Relaxed structures: Im-3m Na(111) on Pnma CoB(001)

1 cell of Na(111) on 2 of CoB(001), with [10-1] along [1-10]; the film is strained by +2.8% and −0.4% in the plane and −0.5% along its normal. The learned potential PET-MAD placed the film on the substrate, for up to three pairs of terminations. DFT then relaxed up to 6 Å on each side of the interface, with the rest of the substrate held and the rest of the film rigid, and the same atoms of each slab alone.

The interface (B24Co24Na10), relaxed in r2SCAN+rVV10:
58
Lattice="3.041 5.1057 0 -3.041 5.1057 0 0 0 35.84" pbc="T T F"
B 0.76 2.393 6.918
Co -0.763 6.145 6.902
Co 2.278 6.145 6.902
B 0.76 7.498 6.918
Co -0.76 3.434 7.667
B -2.281 4.901 7.681
B 0.76 4.901 7.681
Co -0.76 8.54 7.667
B -0.761 5.237 8.675
B 2.28 5.237 8.675
Co 0.759 1.615 8.761
Co 0.759 6.721 8.761
B -0.761 2.729 9.668
Co -2.281 4.193 9.669
Co 0.76 4.193 9.669
B -0.761 7.835 9.668
B 0.761 2.384 10.637
Co -0.761 6.013 10.641
Co 2.28 6.013 10.641
B 0.761 7.49 10.637
Co -0.76 3.457 11.587
B -2.281 4.94 11.594
B 0.76 4.94 11.594
Co -0.76 8.563 11.587
Co 0.76 1.649 12.575
B -0.76 5.272 12.568
B 2.281 5.272 12.568
Co 0.76 6.754 12.575
B -0.759 2.715 13.526
Co -2.284 4.205 13.517
Co 0.765 4.205 13.518
B -0.759 7.826 13.531
B 0.769 2.38 14.505
Co -0.76 6.006 14.511
Co 2.283 6.015 14.54
B 0.754 7.484 14.504
Co -0.759 3.472 15.402
Co -0.757 8.635 15.419
B -2.28 4.979 15.504
B 0.764 4.979 15.502
Co 0.811 1.684 16.493
B -0.757 5.289 16.471
B 2.283 5.333 16.535
Co 0.714 6.79 16.491
B -0.758 2.64 17.238
B -0.757 7.969 17.243
Co -2.203 4.066 17.319
Co 0.692 4.068 17.316
Na -0.762 6.276 19.024
Na 2.296 5.17 19.355
Na -0.617 3.292 20.012
Na -0.315 7.24 22.145
Na -0.262 0.484 22.987
Na -0.248 3.903 24.313
Na -0.241 7.314 25.516
Na -0.221 0.497 26.753
Na -0.229 3.914 27.879
Na -0.229 7.327 29.065

The strained slab of Im-3m Na(111) alone (Na10), relaxed in r2SCAN+rVV10:
10
Lattice="3.041 5.1057 0 -3.041 5.1057 0 0 0 24" pbc="T T F"
Na -0.183 7.192 6.603
Na -0.183 0.406 7.86
Na -0.183 3.81 8.868
Na -0.186 7.226 10.149
Na -0.189 0.432 11.412
Na -0.197 3.836 12.592
Na -0.189 7.246 13.795
Na -0.17 0.43 15.033
Na -0.177 3.847 16.158
Na -0.178 7.26 17.345

The interface (B24Co24Na10), relaxed in r2SCAN+rVV10:
58
Lattice="3.041 5.1057 0 -3.041 5.1057 0 0 0 35.84" pbc="T T F"
Co -0.761 3.602 6.947
B -2.281 4.874 6.938
B 0.76 4.874 6.938
Co -0.761 8.708 6.947
B -0.762 5.453 7.547
B 2.279 5.453 7.547
Co 0.758 1.629 7.809
Co 0.759 6.735 7.809
B -0.761 2.75 8.765
Co -2.281 4.141 8.817
Co 0.76 4.141 8.817
B -0.761 7.856 8.765
B 0.76 2.349 9.734
Co -0.762 6.033 9.733
Co 2.28 6.032 9.733
B 0.76 7.454 9.734
Co -0.76 3.474 10.713
B -2.281 4.94 10.694
B 0.76 4.94 10.694
Co -0.76 8.579 10.713
Co 0.76 1.649 11.666
B -0.76 5.272 11.659
B 2.281 5.272 11.659
Co 0.76 6.754 11.666
B -0.76 2.719 12.624
Co -2.281 4.201 12.617
Co 0.76 4.201 12.617
B -0.76 7.824 12.624
B 0.759 2.384 13.597
Co -0.763 6.018 13.594
Co 2.282 6.015 13.594
B 0.76 7.489 13.595
B -2.282 4.898 14.549
B 0.761 4.894 14.548
Co -0.761 3.465 14.573
Co -0.759 8.566 14.582
Co 0.749 1.582 15.508
B -0.761 5.307 15.523
B 2.28 5.289 15.536
Co 0.767 6.681 15.492
Co -2.263 4.245 16.531
Co 0.744 4.24 16.529
B -0.757 2.869 16.613
B -0.763 8.034 16.655
B 0.753 2.374 17.395
Co -0.758 6.213 17.367
Co 2.271 6.168 17.408
B 0.769 7.48 17.361
Na -0.723 4.074 19.053
Na -0.668 8.48 19.314
Na -0.047 1.297 20.255
Na 0.108 5.309 21.993
Na 0.154 8.71 22.938
Na 0.156 1.951 24.227
Na 0.164 5.362 25.429
Na 0.184 8.756 26.667
Na 0.176 1.962 27.792
Na 0.175 5.375 28.979
